Relaxed surfaces of Cu2Al2TeSe3 (C2)

Miller indices refer to the conventional cell with roughly a = 12.7 Å, b = 5.7 Å, c = 5.7 Å, beta = 116.5°. A slab's termination, or an adsorbate's site, needn't be the most stable one. Unless it was free, the lattice is the bulk crystal's, which may come from another functional.

A (001) slab (6 Al, 6 Cu, 9 Se and 3 Te atoms), relaxed in r2SCAN with the first 10 atoms held:
24
Lattice="5.7071 0 0 -2.8535 6.2945 0 0 0 28.9905" pbc="T T F"
Se 1.507 1.278 11.623
Cu -0.004 3.084 12.249
Te 1.457 5.067 12.924
Cu 2.849 0.756 13.599
Se 4.361 2.562 14.224
Al 2.989 4.429 14.924
Se 1.501 0.04 15.483
Al 0.136 1.945 16.042
Se 1.507 3.812 16.742
Cu -0.004 5.618 17.367
Te 1.912 2.601 7.362
Cu 0.092 1.283 8.23
Cu 0.369 3.873 8.86
Se 1.387 6.215 9.187
Al 2.857 1.897 9.675
Se -1.407 3.745 10.389
Al 2.993 5.721 10.935
Te 4.306 1.335 18.045
Cu 2.668 3.235 18.838
Se -1.421 5.04 19.248
Al 0.138 0.675 20.065
Al 0.592 4.589 20.432
Se 1.531 2.479 20.81
Se 1.539 6.227 21.751

A (101) slab (12 Al, 12 Cu, 18 Se and 6 Te atoms), relaxed in r2SCAN:
48
Lattice="5.7071 0 0 0 15.9655 0 0 0 24.5132" pbc="T T F"
Se 4.385 10.089 6.875
Te 4.413 14.075 6.882
Se 4.245 6.074 7.03
Se 4.343 2.241 7.343
Al 3.494 8.206 7.788
Cu 3.283 11.988 7.778
Cu 3.323 0.138 7.853
Al 3.446 4.219 8.285
Cu 5.459 5.998 9.116
Cu 5.333 10.133 9.06
Al 5.665 14.047 9.09
Al 0.1 1.969 9.206
Te 1.353 8.102 9.236
Se 1.362 12.026 9.201
Se 1.443 0.024 9.292
Se 1.299 4.118 9.276
Cu 2.83 4.184 11.128
Al 2.897 12.108 11.054
Se 4.242 6.179 11.242
Se 4.314 14.054 11.163
Te 4.265 2.085 11.304
Se 4.291 10.105 11.273
Cu 2.786 15.95 11.304
Al 2.862 8.179 11.356
Se 1.438 4.138 13.24
Al 0.009 6.064 13.158
Te 1.411 12.157 13.209
Cu 5.639 14.258 13.209
Se 1.388 8.063 13.271
Se 1.46 0.188 13.35
Cu 5.684 10.059 13.385
Al 0.043 2.135 13.46
Se 4.153 10.124 15.237
Se 4.297 14.218 15.221
Se 4.215 2.216 15.312
Te 4.206 6.14 15.277
Al 2.953 12.274 15.307
Al 2.811 0.196 15.423
Cu 2.605 8.244 15.397
Cu 2.48 4.11 15.454
Al 0.592 10.023 16.228
Cu 0.43 2.255 16.735
Al 0.64 6.037 16.725
Cu 0.47 14.105 16.66
Se 1.49 12.001 17.17
Se 1.392 8.169 17.483
Te 1.56 0.168 17.631
Se 1.531 4.153 17.639

A (20-1) slab (6 Al, 6 Cu, 9 Se and 3 Te atoms), relaxed in r2SCAN with the first 10 atoms held:
24
Lattice="5.7071 0 0 -2.8535 6.3516 0 0 0 28.7283" pbc="T T F"
Cu 2.849 5.721 11.453
Se 1.507 3.821 12.203
Al 2.989 1.99 12.782
Te 1.457 0 13.451
Al 0.136 4.361 14.121
Se 4.361 2.531 14.7
Cu -0.004 0.63 15.449
Se 1.501 5.039 15.988
Cu 2.849 3.097 16.526
Se 1.507 1.196 17.275
Se 4.387 0.085 7.27
Te 1.386 2.556 8.103
Al 2.549 4.782 8.496
Al 2.967 0.72 9.026
Se -1.223 5.134 9.767
Cu 0.153 3.165 10.265
Se 4.353 1.342 10.918
Al 0.121 5.724 17.846
Te -1.355 3.678 18.536
Al 0.254 1.721 19.3
Se 1.604 6.169 19.716
Cu 2.443 3.845 20.145
Cu 2.838 1.142 20.625
Se 1.131 2.38 21.394

A (11-1) slab (6 Al, 6 Cu, 9 Se and 3 Te atoms), relaxed in r2SCAN with the first 8 atoms held:
24
Lattice="6.9111 0 0 -2.2471 6.5906 0 0 0 24.4599" pbc="T T F"
Cu 5.058 0.036 11.167
Se 5.137 2.476 11.295
Se 0.542 5.743 11.263
Al 0.492 3.321 11.364
Cu 1.759 0.053 13.29
Se 1.664 2.476 13.293
Al 3.963 3.198 13.291
Te 4.014 5.796 13.262
Se 5.098 2.427 6.9
Se 0.527 5.849 7.295
Cu 0.019 3.554 7.782
Al 4.764 0.416 7.986
Cu 4.272 2.999 9.053
Se 3.991 5.616 9.234
Te 1.732 2.457 9.263
Al -0.665 6.446 9.266
Se 5.145 2.451 15.248
Se 0.532 5.685 15.307
Al 4.985 0.034 15.401
Cu 0.693 2.993 15.489
Al 1.283 0.454 16.568
Cu 3.662 3.6 16.698
Se 3.981 5.901 17.291
Te 1.661 2.605 17.811
